Relaxed structures from a DFT study of Ni on Ru's site at the prismatic ⟨a⟩ edge dislocation in Ru (P63/mmc)

They can include metastable forms and reference structures, such as a clean host or a free molecule. Learned potentials proposed many of the starting structures, and made any amorphous part.

The defect in the dipole's cell (NiRu647), relaxed in PBEsol with the first 430 atoms held:
648
Lattice="36.5623 0 0 1.2785 27.9945 0 0 0 8.4954" pbc="T T T"
Ru 24.765 1.202 0.001
Ru 27.54 1.221 0.001
Ru 21.99 1.262 0.001
Ru 30.333 1.317 0.001
Ru 19.19 1.385 0.001
Ru 33.139 1.44 0.001
Ru 16.396 1.511 0.001
Ru 13.59 1.647 0.001
Ru 35.95 1.571 0.001
Ru 10.767 1.772 0.001
Ru 26.142 3.534 0.001
Ru 20.654 3.629 0.001
Ru 23.401 3.554 0.001
Ru 28.887 3.576 0.001
Ru 17.89 3.741 0.001
Ru 31.65 3.666 0.001
Ru 34.426 3.784 0.001
Ru 0.657 3.914 0.001
Ru 15.121 3.865 0.001
Ru 12.313 3.998 0.001
Ru 3.474 4.056 0.001
Ru 9.509 4.143 0.001
Ru 6.395 4.243 0.001
Ru 22.066 5.915 0.001
Ru 24.777 5.869 0.001
Ru 27.488 5.876 0.001
Ru 30.207 5.932 0.001
Ru 19.352 6 0.001
Ru 32.933 6.026 0.001
Ru 16.627 6.112 0.001
Ru 35.669 6.143 0.001
Ru 13.882 6.231 0.001
Ru 1.887 6.271 0.001
Ru 4.671 6.44 0
Ru 8.126 6.424 0.002
Ru 11.076 6.373 0.001
Ru 23.445 8.224 0.001
Ru 26.122 8.202 0.002
Ru 28.802 8.229 0.001
Ru 20.774 8.295 0.001
Ru 31.477 8.304 0.001
Ru 18.115 8.397 0.001
Ru 34.137 8.417 0.001
Ru 15.479 8.521 0.001
Ru 36.764 8.554 0.001
Ru 2.775 8.739 0.001
Ru 12.884 8.674 0.001
Ru 5.314 8.927 0
Ru 10.343 8.872 0.001
Ru 7.816 8.973 0
Ru 24.787 10.545 0.002
Ru 27.44 10.544 0.001
Ru 22.142 10.601 0.001
Ru 30.089 10.6 0.002
Ru 19.509 10.702 0.001
Ru 32.725 10.705 0.001
Ru 16.89 10.828 0.001
Ru 35.343 10.842 0.001
Ru 1.378 11.002 0.001
Ru 14.286 10.968 0.001
Ru 11.699 11.111 0
Ru 23.478 12.915 0.002
Ru 26.106 12.871 0.002
Ru 28.738 12.902 0.002
Ru 20.863 13.015 0.002
Ru 31.356 13.002 0.001
Ru 18.256 13.143 0.001
Ru 33.964 13.14 0.001
Ru 15.657 13.281 0.001
Ru 24.801 15.219 0.002
Ru 27.408 15.195 0.002
Ru 22.201 15.318 0.001
Ru 30.01 15.296 0.002
Ru 32.605 15.429 0.001
Ru 19.609 15.453 0.001
Ru 17.01 15.596 0.001
Ru 26.113 17.502 0.002
Ru 23.556 17.621 0.002
Ru 28.656 17.57 0.002
Ru 31.23 17.734 0.002
Ru 20.979 17.776 0.001
Ru 18.384 17.911 0.001
Ru 24.909 19.923 0.001
Ru 22.401 20.035 0.002
Ru 27.337 19.977 0.003
Ru 29.827 19.96 0.001
Ru 19.825 20.2 0.001
Ru 32.367 20.16 0.001
Ru 17.189 20.329 0.001
Ru 24.338 22.386 0.001
Ru 27.632 22.355 0.001
Ru 30.596 22.431 0.001
Ru 21.509 22.469 0.001
Ru 18.721 22.591 0.001
Ru 26.011 24.479 0.002
Ru 28.972 24.601 0.001
Ru 23.066 24.681 0.001
Ru 20.261 24.809 0.001
Ru 31.834 24.757 0.001
Ru 17.467 24.945 0.001
Ru 24.633 26.893 0.001
Ru 27.444 26.863 0.001
Ru 21.782 27.03 0.001
Ru 30.282 26.962 0.001
Ru 33.114 27.098 0.001
Ru 18.981 27.157 0.001
Ru 16.175 27.292 0.001
Ru 26.152 0.435 2.125
Ru 23.372 0.461 2.125
Ru 28.958 0.516 2.125
Ru 20.559 0.578 2.125
Ru 31.766 0.639 2.125
Ru 17.763 0.703 2.125
Ru 14.957 0.839 2.125
Ru 34.579 0.771 2.125
Ru 12.157 0.965 2.125
Ru 22.014 2.82 2.125
Ru 24.768 2.768 2.125
Ru 27.522 2.782 2.125
Ru 19.245 2.928 2.125
Ru 30.288 2.863 2.125
Ru 16.472 3.05 2.125
Ru 33.07 2.978 2.125
Ru 35.86 3.106 2.125
Ru 2.108 3.243 2.125
Ru 13.678 3.187 2.125
Ru 10.872 3.315 2.124
Ru 4.968 3.399 2.125
Ru 7.934 3.515 2.124
Ru 23.413 5.112 2.125
Ru 26.134 5.093 2.125
Ru 28.861 5.13 2.125
Ru 20.689 5.183 2.125
Ru 31.595 5.213 2.125
Ru 17.957 5.288 2.125
Ru 34.339 5.323 2.125
Ru 0.541 5.446 2.125
Ru 15.217 5.404 2.125
Ru 12.43 5.527 2.125
Ru 3.346 5.568 2.125
Ru 6.318 5.638 2.125
Ru 9.603 5.611 2.124
Ru 24.779 7.427 2.125
Ru 27.469 7.432 2.125
Ru 22.092 7.472 2.125
Ru 30.161 7.484 2.125
Ru 19.414 7.556 2.125
Ru 32.845 7.577 2.125
Ru 16.748 7.666 2.125
Ru 35.508 7.695 2.125
Ru 1.57 7.84 2.125
Ru 14.112 7.795 2.125
Ru 4.108 8.04 2.125
Ru 6.596 8.019 2.122
Ru 11.534 7.96 2.124
Ru 9.025 8.075 2.125
Ru 23.453 9.779 2.125
Ru 26.115 9.755 2.125
Ru 28.778 9.782 2.125
Ru 20.803 9.855 2.125
Ru 31.433 9.858 2.125
Ru 18.169 9.961 2.125
Ru 34.069 9.974 2.125
Ru 15.552 10.085 2.125
Ru 36.681 10.11 2.125
Ru 12.957 10.219 2.124
Ru 2.706 10.267 2.124
Ru 10.38 10.374 2.124
Ru 24.786 12.099 2.125
Ru 27.429 12.095 2.126
Ru 22.152 12.162 2.125
Ru 30.068 12.155 2.125
Ru 19.533 12.269 2.125
Ru 32.691 12.267 2.125
Ru 16.926 12.399 2.125
Ru 35.298 12.409 2.125
Ru 14.328 12.541 2.125
Ru 26.103 14.41 2.126
Ru 28.726 14.444 2.126
Ru 23.483 14.462 2.125
Ru 20.877 14.573 2.125
Ru 31.336 14.554 2.125
Ru 18.28 14.714 2.125
Ru 33.936 14.703 2.125
Ru 15.679 14.852 2.125
Ru 27.396 16.73 2.126
Ru 24.816 16.764 2.125
Ru 29.973 16.85 2.126
Ru 22.238 16.884 2.125
Ru 19.65 17.027 2.125
Ru 32.559 16.998 2.125
Ru 17.046 17.167 2.125
Ru 26.119 19.024 2.126
Ru 23.592 19.123 2.125
Ru 28.622 19.073 2.126
Ru 21.052 19.321 2.125
Ru 31.161 19.262 2.125
Ru 18.457 19.474 2.125
Ru 22.864 21.622 2.125
Ru 25.816 21.575 2.124
Ru 29.276 21.558 2.126
Ru 32.054 21.729 2.125
Ru 20.056 21.765 2.125
Ru 17.312 21.883 2.125
Ru 27.551 23.753 2.124
Ru 24.431 23.853 2.125
Ru 30.466 23.945 2.125
Ru 21.627 23.997 2.125
Ru 18.818 24.131 2.125
Ru 26.044 26.086 2.125
Ru 23.173 26.223 2.125
Ru 28.871 26.155 2.125
Ru 20.35 26.348 2.125
Ru 31.738 26.294 2.125
Ru 17.544 26.485 2.125
Ru 24.765 1.202 4.249
Ru 27.54 1.221 4.249
Ru 21.99 1.262 4.249
Ru 30.333 1.317 4.249
Ru 19.19 1.385 4.249
Ru 33.139 1.44 4.249
Ru 16.396 1.511 4.249
Ru 13.59 1.647 4.249
Ru 35.95 1.571 4.249
Ru 10.767 1.772 4.249
Ru 26.142 3.534 4.249
Ru 20.654 3.629 4.249
Ru 23.401 3.554 4.249
Ru 28.887 3.576 4.249
Ru 17.89 3.741 4.249
Ru 31.65 3.666 4.249
Ru 34.426 3.784 4.249
Ru 0.657 3.914 4.249
Ru 15.121 3.864 4.249
Ru 12.313 3.998 4.249
Ru 3.474 4.056 4.248
Ru 9.509 4.143 4.249
Ru 6.395 4.243 4.249
Ru 22.066 5.915 4.249
Ru 24.777 5.869 4.249
Ru 27.488 5.876 4.249
Ru 30.207 5.932 4.249
Ru 19.352 6 4.249
Ru 32.933 6.026 4.249
Ru 16.627 6.112 4.249
Ru 35.669 6.143 4.249
Ru 13.882 6.231 4.248
Ru 1.887 6.271 4.248
Ru 4.671 6.439 4.248
Ru 8.126 6.424 4.25
Ru 11.076 6.373 4.249
Ru 23.445 8.224 4.249
Ru 26.122 8.202 4.249
Ru 28.802 8.229 4.249
Ru 20.774 8.295 4.249
Ru 31.477 8.304 4.249
Ru 18.115 8.397 4.249
Ru 34.137 8.417 4.249
Ru 15.479 8.521 4.249
Ru 36.764 8.554 4.249
Ru 2.775 8.739 4.248
Ru 12.884 8.674 4.248
Ru 5.314 8.927 4.248
Ru 10.343 8.872 4.249
Ru 7.816 8.973 4.247
Ru 24.787 10.545 4.249
Ru 27.44 10.544 4.249
Ru 22.142 10.601 4.249
Ru 30.089 10.6 4.249
Ru 19.509 10.702 4.249
Ru 32.725 10.705 4.249
Ru 16.89 10.828 4.249
Ru 35.343 10.842 4.249
Ru 1.378 11.002 4.248
Ru 14.286 10.968 4.249
Ru 11.699 11.111 4.248
Ru 23.478 12.915 4.249
Ru 26.106 12.871 4.249
Ru 28.738 12.902 4.249
Ru 20.863 13.015 4.249
Ru 31.356 13.002 4.249
Ru 18.256 13.143 4.249
Ru 33.964 13.14 4.249
Ru 15.657 13.281 4.249
Ru 24.801 15.219 4.25
Ru 27.408 15.195 4.249
Ru 22.201 15.318 4.249
Ru 30.01 15.296 4.249
Ru 32.605 15.429 4.249
Ru 19.609 15.453 4.249
Ru 17.01 15.596 4.249
Ru 26.113 17.502 4.25
Ru 23.556 17.621 4.249
Ru 28.656 17.57 4.25
Ru 31.23 17.734 4.249
Ru 20.979 17.776 4.249
Ru 18.384 17.911 4.249
Ru 24.909 19.923 4.249
Ru 22.401 20.035 4.249
Ru 29.827 19.96 4.249
Ru 19.825 20.2 4.249
Ru 32.367 20.16 4.249
Ru 17.189 20.329 4.249
Ru 24.338 22.386 4.249
Ru 27.632 22.355 4.248
Ru 30.596 22.431 4.249
Ru 21.509 22.469 4.249
Ru 18.721 22.591 4.249
Ru 26.011 24.479 4.25
Ru 28.972 24.601 4.249
Ru 23.066 24.681 4.249
Ru 20.261 24.809 4.249
Ru 31.834 24.757 4.249
Ru 17.467 24.945 4.249
Ru 24.633 26.893 4.249
Ru 27.444 26.863 4.249
Ru 21.782 27.03 4.249
Ru 30.282 26.962 4.249
Ru 33.114 27.098 4.249
Ru 18.981 27.157 4.249
Ru 16.175 27.292 4.249
Ru 27.337 19.977 4.251
Ru 26.152 0.435 6.373
Ru 23.372 0.461 6.373
Ru 28.958 0.516 6.373
Ru 20.559 0.578 6.373
Ru 31.766 0.639 6.373
Ru 17.763 0.703 6.373
Ru 14.957 0.839 6.372
Ru 34.579 0.771 6.373
Ru 12.157 0.965 6.373
Ru 22.014 2.82 6.373
Ru 24.768 2.768 6.373
Ru 27.522 2.782 6.373
Ru 19.245 2.928 6.373
Ru 30.288 2.863 6.373
Ru 16.472 3.05 6.373
Ru 33.07 2.978 6.373
Ru 35.86 3.106 6.372
Ru 2.108 3.243 6.372
Ru 13.678 3.187 6.373
Ru 10.872 3.315 6.372
Ru 4.968 3.399 6.372
Ru 7.934 3.515 6.372
Ru 23.413 5.112 6.373
Ru 26.134 5.093 6.373
Ru 28.861 5.13 6.373
Ru 20.689 5.183 6.373
Ru 31.595 5.213 6.373
Ru 17.957 5.288 6.373
Ru 34.339 5.323 6.372
Ru 0.541 5.446 6.372
Ru 15.217 5.404 6.373
Ru 12.43 5.527 6.373
Ru 3.346 5.568 6.373
Ru 6.318 5.638 6.373
Ru 9.602 5.611 6.372
Ru 24.779 7.427 6.373
Ru 27.469 7.432 6.373
Ru 22.092 7.472 6.373
Ru 30.161 7.484 6.373
Ru 19.414 7.556 6.373
Ru 32.845 7.577 6.372
Ru 16.748 7.666 6.373
Ru 35.508 7.695 6.373
Ru 1.57 7.84 6.373
Ru 14.112 7.795 6.372
Ru 4.108 8.04 6.372
Ru 6.596 8.019 6.37
Ru 11.534 7.96 6.372
Ru 9.025 8.075 6.372
Ru 23.453 9.779 6.373
Ru 26.115 9.755 6.373
Ru 28.778 9.782 6.373
Ru 20.803 9.855 6.373
Ru 31.433 9.858 6.373
Ru 18.169 9.961 6.373
Ru 34.069 9.974 6.373
Ru 15.552 10.085 6.372
Ru 36.681 10.11 6.372
Ru 12.957 10.219 6.372
Ru 2.706 10.267 6.372
Ru 10.38 10.374 6.372
Ru 24.786 12.099 6.373
Ru 27.429 12.095 6.373
Ru 22.152 12.162 6.373
Ru 30.068 12.155 6.373
Ru 19.533 12.269 6.373
Ru 32.691 12.267 6.373
Ru 16.926 12.399 6.372
Ru 35.298 12.409 6.372
Ru 14.328 12.541 6.372
Ru 26.103 14.41 6.373
Ru 28.726 14.444 6.373
Ru 23.483 14.462 6.373
Ru 20.877 14.573 6.373
Ru 31.336 14.554 6.373
Ru 18.28 14.714 6.372
Ru 33.936 14.703 6.373
Ru 15.679 14.852 6.372
Ru 27.396 16.73 6.373
Ru 24.816 16.764 6.373
Ru 29.973 16.85 6.373
Ru 22.238 16.884 6.373
Ru 19.65 17.027 6.373
Ru 32.559 16.998 6.373
Ru 17.046 17.167 6.372
Ru 26.119 19.024 6.374
Ru 23.592 19.123 6.373
Ru 28.622 19.073 6.373
Ru 21.052 19.321 6.373
Ru 31.161 19.262 6.373
Ru 18.457 19.474 6.373
Ru 22.864 21.622 6.372
Ru 25.816 21.575 6.371
Ru 29.276 21.558 6.373
Ru 32.054 21.729 6.372
Ru 20.056 21.765 6.373
Ru 17.312 21.883 6.372
Ru 27.551 23.753 6.372
Ru 24.431 23.853 6.372
Ru 30.466 23.945 6.373
Ru 21.627 23.997 6.372
Ru 18.818 24.131 6.372
Ru 26.044 26.086 6.373
Ru 23.173 26.223 6.373
Ru 28.871 26.155 6.373
Ru 20.35 26.348 6.372
Ru 31.738 26.294 6.373
Ru 17.544 26.485 6.372
Ru 2.203 1.705 0.001
Ru 5.069 1.843 0.001
Ru 7.897 1.908 0.001
Ru 3.964 11.151 0
Ru 9.12 11.233 0.001
Ru 6.54 11.269 0
Ru 36.563 13.297 0.001
Ru 2.6 13.446 0.001
Ru 13.059 13.423 0.001
Ru 10.453 13.535 0.001
Ru 5.21 13.555 0.001
Ru 7.834 13.588 0.001
Ru 35.201 15.591 0.001
Ru 1.246 15.732 0.001
Ru 14.403 15.726 0.001
Ru 3.87 15.847 0.001
Ru 11.784 15.833 0.001
Ru 6.507 15.905 0.001
Ru 9.149 15.901 0.001
Ru 33.818 17.89 0.001
Ru 15.767 18.034 0.001
Ru 36.43 18.026 0.001
Ru 2.504 18.14 0.002
Ru 13.133 18.142 0.001
Ru 5.156 18.222 0.001
Ru 7.824 18.249 0.002
Ru 10.483 18.217 0.001
Ru 34.992 20.304 0.001
Ru 1.096 20.422 0.002
Ru 14.523 20.439 0.001
Ru 3.781 20.508 0.002
Ru 11.841 20.523 0.001
Ru 6.468 20.566 0.001
Ru 9.153 20.563 0.001
Ru 33.4 22.553 0.001
Ru 15.98 22.707 0.001
Ru 36.163 22.676 0.002
Ru 2.346 22.784 0.002
Ru 13.249 22.812 0.001
Ru 5.085 22.867 0.002
Ru 7.795 22.903 0.002
Ru 10.522 22.882 0.001
Ru 34.643 24.893 0.001
Ru 37.432 25.021 0.002
Ru 3.654 25.132 0.002
Ru 14.693 25.066 0.001
Ru 6.416 25.214 0.002
Ru 9.168 25.225 0.002
Ru 11.924 25.175 0.001
Ru 35.925 27.228 0.001
Ru 2.175 27.359 0.002
Ru 13.378 27.417 0.001
Ru 4.981 27.482 0.002
Ru 10.567 27.533 0.001
Ru 7.787 27.561 0.001
Ru 0.828 0.901 2.125
Ru 3.658 1.036 2.125
Ru 6.497 1.133 2.125
Ru 9.307 1.101 2.125
Ru 5.28 10.431 2.124
Ru 7.822 10.496 2.124
Ru 1.331 12.571 2.125
Ru 3.926 12.705 2.125
Ru 11.735 12.678 2.125
Ru 6.529 12.805 2.124
Ru 9.135 12.778 2.125
Ru 36.535 14.86 2.125
Ru 2.583 15 2.126
Ru 13.072 14.981 2.125
Ru 5.199 15.098 2.123
Ru 7.829 15.128 2.123
Ru 10.455 15.084 2.126
Ru 35.156 17.158 2.125
Ru 1.211 17.294 2.125
Ru 14.427 17.294 2.125
Ru 3.849 17.401 2.126
Ru 11.795 17.395 2.125
Ru 6.496 17.455 2.122
Ru 9.148 17.453 2.126
Ru 33.735 19.445 2.125
Ru 15.821 19.598 2.125
Ru 36.367 19.584 2.127
Ru 2.464 19.694 2.126
Ru 13.158 19.702 2.126
Ru 5.152 19.779 2.126
Ru 7.798 19.804 2.125
Ru 10.489 19.771 2.126
Ru 34.834 21.856 2.126
Ru 1.009 21.972 2.124
Ru 14.584 21.995 2.126
Ru 3.733 22.064 2.123
Ru 6.45 22.101 2.125
Ru 9.158 22.125 2.122
Ru 11.869 22.08 2.123
Ru 33.284 24.086 2.125
Ru 36.077 24.214 2.125
Ru 2.291 24.33 2.124
Ru 16.048 24.254 2.125
Ru 5.053 24.419 2.126
Ru 10.535 24.44 2.124
Ru 13.283 24.365 2.125
Ru 7.794 24.46 2.126
Ru 34.554 26.428 2.125
Ru 14.748 26.61 2.125
Ru 37.365 26.558 2.126
Ru 3.608 26.677 2.127
Ru 11.948 26.732 2.126
Ru 6.399 26.776 2.125
Ru 9.172 26.789 2.127
Ru 2.204 1.704 4.249
Ru 5.069 1.842 4.249
Ru 7.897 1.908 4.249
Ru 3.964 11.151 4.248
Ru 9.12 11.233 4.248
Ru 6.54 11.27 4.248
Ru 36.563 13.298 4.249
Ru 2.6 13.445 4.249
Ru 13.059 13.424 4.248
Ru 10.453 13.534 4.248
Ru 5.21 13.557 4.248
Ru 7.835 13.59 4.248
Ru 35.201 15.591 4.249
Ru 1.247 15.734 4.249
Ru 14.402 15.727 4.249
Ru 11.782 15.835 4.249
Ru 3.877 15.859 4.249
Ru 6.507 15.903 4.248
Ru 9.142 15.913 4.249
Ru 33.818 17.89 4.249
Ru 15.766 18.035 4.249
Ru 36.432 18.025 4.249
Ru 2.505 18.141 4.249
Ru 13.131 18.141 4.249
Ru 5.163 18.225 4.249
Ru 10.483 18.217 4.249
Ru 7.817 18.251 4.249
Ru 34.991 20.304 4.249
Ru 1.11 20.424 4.25
Ru 14.524 20.439 4.249
Ru 3.787 20.512 4.25
Ru 11.826 20.526 4.249
Ni 6.469 20.564 4.249
Ru 9.146 20.568 4.249
Ru 33.401 22.553 4.249
Ru 15.98 22.707 4.249
Ru 36.165 22.675 4.249
Ru 2.345 22.785 4.25
Ru 13.247 22.81 4.249
Ru 5.083 22.857 4.25
Ru 7.798 22.893 4.25
Ru 10.523 22.883 4.249
Ru 34.644 24.893 4.249
Ru 37.433 25.02 4.249
Ru 3.662 25.12 4.249
Ru 14.692 25.066 4.249
Ru 6.416 25.213 4.249
Ru 9.16 25.212 4.249
Ru 11.922 25.174 4.249
Ru 35.926 27.228 4.249
Ru 2.174 27.359 4.249
Ru 13.377 27.416 4.249
Ru 4.983 27.48 4.249
Ru 10.568 27.533 4.249
Ru 7.785 27.559 4.249
Ru 0.828 0.901 6.373
Ru 3.658 1.036 6.373
Ru 6.497 1.133 6.373
Ru 9.307 1.101 6.372
Ru 5.28 10.431 6.371
Ru 7.822 10.496 6.372
Ru 1.331 12.571 6.372
Ru 3.927 12.705 6.372
Ru 11.735 12.678 6.372
Ru 6.529 12.805 6.372
Ru 9.135 12.778 6.371
Ru 36.535 14.86 6.373
Ru 2.583 15 6.371
Ru 13.072 14.981 6.372
Ru 5.199 15.098 6.374
Ru 7.829 15.128 6.374
Ru 10.454 15.084 6.371
Ru 35.156 17.158 6.373
Ru 1.211 17.294 6.373
Ru 14.427 17.294 6.373
Ru 3.849 17.401 6.372
Ru 11.795 17.395 6.373
Ru 6.497 17.455 6.376
Ru 9.148 17.453 6.372
Ru 33.736 19.445 6.373
Ru 15.821 19.598 6.373
Ru 36.367 19.584 6.372
Ru 2.464 19.694 6.372
Ru 13.158 19.702 6.371
Ru 5.152 19.778 6.374
Ru 7.798 19.804 6.373
Ru 10.489 19.771 6.373
Ru 34.834 21.856 6.372
Ru 1.009 21.972 6.375
Ru 14.584 21.994 6.372
Ru 3.733 22.064 6.376
Ru 6.45 22.1 6.373
Ru 9.158 22.125 6.376
Ru 11.87 22.08 6.374
Ru 33.285 24.085 6.373
Ru 36.077 24.214 6.373
Ru 2.291 24.33 6.375
Ru 16.048 24.254 6.373
Ru 5.053 24.418 6.372
Ru 10.535 24.44 6.374
Ru 13.283 24.365 6.373
Ru 7.794 24.46 6.373
Ru 34.554 26.428 6.373
Ru 14.748 26.61 6.372
Ru 37.364 26.558 6.372
Ru 3.608 26.677 6.371
Ru 11.948 26.732 6.372
Ru 6.399 26.776 6.373
Ru 9.172 26.789 6.371

The defect in the perfect supercell (NiRu255), relaxed in PBEsol with the first 38 atoms held:
256
Lattice="21.528 0 0 10.764 18.6438 0 0 0 8.4954" pbc="T T T"
Ru 10.762 1.553 0
Ru 10.762 6.214 0
Ru 9.417 8.544 0
Ru 12.108 8.544 0
Ru 16.144 10.874 0
Ru 26.908 10.874 0
Ru 20.181 13.205 0
Ru 22.872 13.205 0
Ru 21.526 15.535 0
Ru 10.766 3.108 2.124
Ru 10.766 7.769 2.124
Ru 6.729 10.1 2.124
Ru 14.802 10.1 2.124
Ru 18.839 12.43 2.124
Ru 21.53 12.43 2.124
Ru 24.221 12.43 2.124
Ru 20.184 14.761 2.124
Ru 22.875 14.761 2.124
Ru 21.53 17.091 2.124
Ru 10.762 1.553 4.248
Ru 10.762 6.214 4.248
Ru 9.417 8.544 4.248
Ru 12.108 8.544 4.248
Ru 16.144 10.874 4.248
Ru 26.908 10.874 4.248
Ru 20.181 13.205 4.248
Ru 22.872 13.205 4.248
Ru 21.526 15.535 4.248
Ru 10.766 3.108 6.372
Ru 10.766 7.769 6.372
Ru 6.729 10.1 6.372
Ru 14.802 10.1 6.372
Ru 18.839 12.43 6.372
Ru 21.53 12.43 6.372
Ru 24.221 12.43 6.372
Ru 20.184 14.761 6.372
Ru 22.875 14.761 6.372
Ru 21.53 17.091 6.372
Ru 2.678 1.552 0.001
Ru 5.361 1.554 0
Ru 8.071 1.552 0
Ru 13.452 1.552 0.001
Ru 16.162 1.553 0.002
Ru 18.844 1.552 0.002
Ni 21.527 1.553 0.001
Ru 4.033 3.883 0
Ru 6.724 3.881 0
Ru 9.415 3.883 0
Ru 12.109 3.883 0.001
Ru 14.8 3.881 0.001
Ru 17.491 3.881 0.002
Ru 20.187 3.871 0.001
Ru 22.865 3.874 0.001
Ru 5.378 6.213 0
Ru 8.07 6.213 0
Ru 13.454 6.213 0.001
Ru 16.147 6.213 0.001
Ru 18.843 6.197 0.001
Ru 21.526 6.212 0.001
Ru 24.208 6.197 0
Ru 6.724 8.542 0
Ru 14.8 8.543 0
Ru 17.49 8.543 0.001
Ru 20.181 8.541 0.001
Ru 22.87 8.541 0
Ru 25.562 8.544 0
Ru 8.072 10.876 0.001
Ru 10.762 10.876 0
Ru 13.452 10.877 0
Ru 18.835 10.873 0.001
Ru 21.526 10.873 0
Ru 24.216 10.873 0
Ru 9.416 13.208 0.001
Ru 12.108 13.208 0.001
Ru 14.798 13.205 0
Ru 17.488 13.206 0
Ru 25.564 13.206 0
Ru 28.253 13.204 0.001
Ru 10.761 15.537 0.001
Ru 16.142 15.537 0.001
Ru 18.833 15.536 0
Ru 24.218 15.536 0.001
Ru 26.909 15.537 0.001
Ru 13.443 15.551 0.001
Ru 29.609 15.551 0.001
Ru 12.101 17.878 0
Ru 14.797 17.867 0.001
Ru 17.486 17.866 0
Ru 20.179 17.866 0
Ru 22.873 17.866 0
Ru 25.565 17.866 0.001
Ru 28.254 17.866 0
Ru 30.949 17.875 0.002
Ru 1.332 0.787 2.125
Ru 4.036 0.778 2.124
Ru 6.725 0.78 2.123
Ru 9.42 0.778 2.124
Ru 12.112 0.778 2.124
Ru 14.806 0.78 2.123
Ru 17.496 0.777 2.125
Ru 20.199 0.787 2.126
Ru 2.691 3.108 2.127
Ru 5.382 3.109 2.126
Ru 8.074 3.108 2.124
Ru 13.458 3.108 2.124
Ru 16.15 3.108 2.127
Ru 18.841 3.108 2.13
Ru 21.53 3.091 2.125
Ru 4.037 5.437 2.126
Ru 6.728 5.438 2.124
Ru 9.42 5.439 2.124
Ru 12.112 5.439 2.124
Ru 14.804 5.438 2.125
Ru 17.494 5.437 2.126
Ru 20.186 5.435 2.125
Ru 22.874 5.437 2.124
Ru 5.383 7.769 2.124
Ru 8.075 7.769 2.124
Ru 13.458 7.769 2.124
Ru 16.149 7.769 2.124
Ru 18.839 7.765 2.123
Ru 21.53 7.77 2.124
Ru 24.221 7.764 2.123
Ru 9.421 10.1 2.124
Ru 12.111 10.101 2.124
Ru 17.494 10.099 2.124
Ru 20.184 10.098 2.124
Ru 22.876 10.098 2.124
Ru 25.566 10.1 2.124
Ru 8.075 12.432 2.124
Ru 10.766 12.432 2.125
Ru 13.457 12.432 2.124
Ru 16.147 12.431 2.124
Ru 26.912 12.431 2.124
Ru 9.421 14.763 2.127
Ru 12.11 14.763 2.126
Ru 14.798 14.764 2.123
Ru 17.492 14.761 2.124
Ru 25.567 14.761 2.125
Ru 28.261 14.763 2.123
Ru 10.766 17.094 2.129
Ru 13.454 17.095 2.124
Ru 16.148 17.091 2.124
Ru 18.838 17.092 2.124
Ru 24.221 17.092 2.125
Ru 26.912 17.091 2.125
Ru 29.604 17.094 2.125
Ru 2.685 1.547 4.249
Ru 18.839 1.546 4.248
Ru 5.376 1.553 4.248
Ru 8.071 1.552 4.248
Ru 13.453 1.552 4.248
Ru 16.148 1.552 4.249
Ru 21.526 1.553 4.249
Ru 4.032 3.882 4.248
Ru 6.725 3.882 4.248
Ru 9.416 3.883 4.248
Ru 12.108 3.883 4.248
Ru 14.799 3.882 4.249
Ru 17.492 3.881 4.249
Ru 20.188 3.882 4.249
Ru 22.865 3.883 4.249
Ru 5.379 6.213 4.248
Ru 8.071 6.213 4.248
Ru 13.454 6.213 4.248
Ru 16.144 6.213 4.248
Ru 18.837 6.21 4.249
Ru 21.526 6.213 4.248
Ru 24.215 6.21 4.248
Ru 6.725 8.543 4.248
Ru 14.799 8.543 4.248
Ru 17.49 8.544 4.248
Ru 20.18 8.543 4.248
Ru 22.872 8.543 4.248
Ru 25.562 8.544 4.248
Ru 8.071 10.875 4.248
Ru 10.762 10.875 4.248
Ru 13.453 10.875 4.248
Ru 18.835 10.874 4.248
Ru 21.526 10.873 4.248
Ru 24.217 10.874 4.248
Ru 9.416 13.206 4.248
Ru 12.108 13.206 4.248
Ru 14.799 13.205 4.248
Ru 17.489 13.205 4.248
Ru 25.563 13.205 4.248
Ru 28.253 13.205 4.248
Ru 10.761 15.539 4.249
Ru 13.451 15.539 4.249
Ru 16.143 15.536 4.248
Ru 18.834 15.536 4.248
Ru 24.217 15.536 4.248
Ru 26.909 15.535 4.248
Ru 29.6 15.539 4.249
Ru 12.11 17.873 4.249
Ru 14.798 17.866 4.248
Ru 17.489 17.867 4.248
Ru 20.18 17.866 4.248
Ru 22.872 17.866 4.248
Ru 25.563 17.867 4.248
Ru 28.253 17.866 4.249
Ru 30.941 17.873 4.249
Ru 1.332 0.787 6.371
Ru 4.036 0.778 6.372
Ru 6.725 0.78 6.373
Ru 9.42 0.778 6.372
Ru 12.112 0.778 6.372
Ru 14.807 0.78 6.374
Ru 17.497 0.778 6.374
Ru 20.199 0.787 6.374
Ru 2.691 3.108 6.369
Ru 5.382 3.109 6.371
Ru 8.074 3.108 6.372
Ru 13.458 3.108 6.373
Ru 16.15 3.108 6.371
Ru 18.84 3.107 6.37
Ru 21.53 3.091 6.371
Ru 4.037 5.437 6.371
Ru 6.728 5.438 6.372
Ru 9.42 5.439 6.372
Ru 12.112 5.439 6.372
Ru 14.804 5.438 6.373
Ru 17.494 5.437 6.371
Ru 20.186 5.435 6.374
Ru 22.874 5.438 6.372
Ru 5.383 7.769 6.372
Ru 8.075 7.769 6.372
Ru 13.458 7.769 6.372
Ru 16.149 7.768 6.373
Ru 18.839 7.765 6.374
Ru 21.53 7.769 6.372
Ru 24.22 7.765 6.373
Ru 9.421 10.1 6.372
Ru 12.111 10.101 6.372
Ru 17.494 10.099 6.372
Ru 20.184 10.099 6.372
Ru 22.876 10.099 6.372
Ru 25.566 10.099 6.372
Ru 8.075 12.431 6.373
Ru 10.766 12.432 6.372
Ru 13.456 12.432 6.372
Ru 16.147 12.431 6.372
Ru 26.912 12.431 6.372
Ru 9.421 14.763 6.371
Ru 12.11 14.763 6.371
Ru 14.798 14.764 6.373
Ru 17.492 14.761 6.372
Ru 25.568 14.761 6.372
Ru 28.261 14.764 6.374
Ru 10.765 17.094 6.37
Ru 13.454 17.095 6.373
Ru 16.148 17.091 6.372
Ru 18.838 17.092 6.372
Ru 24.222 17.092 6.372
Ru 26.911 17.091 6.373
Ru 29.604 17.094 6.373
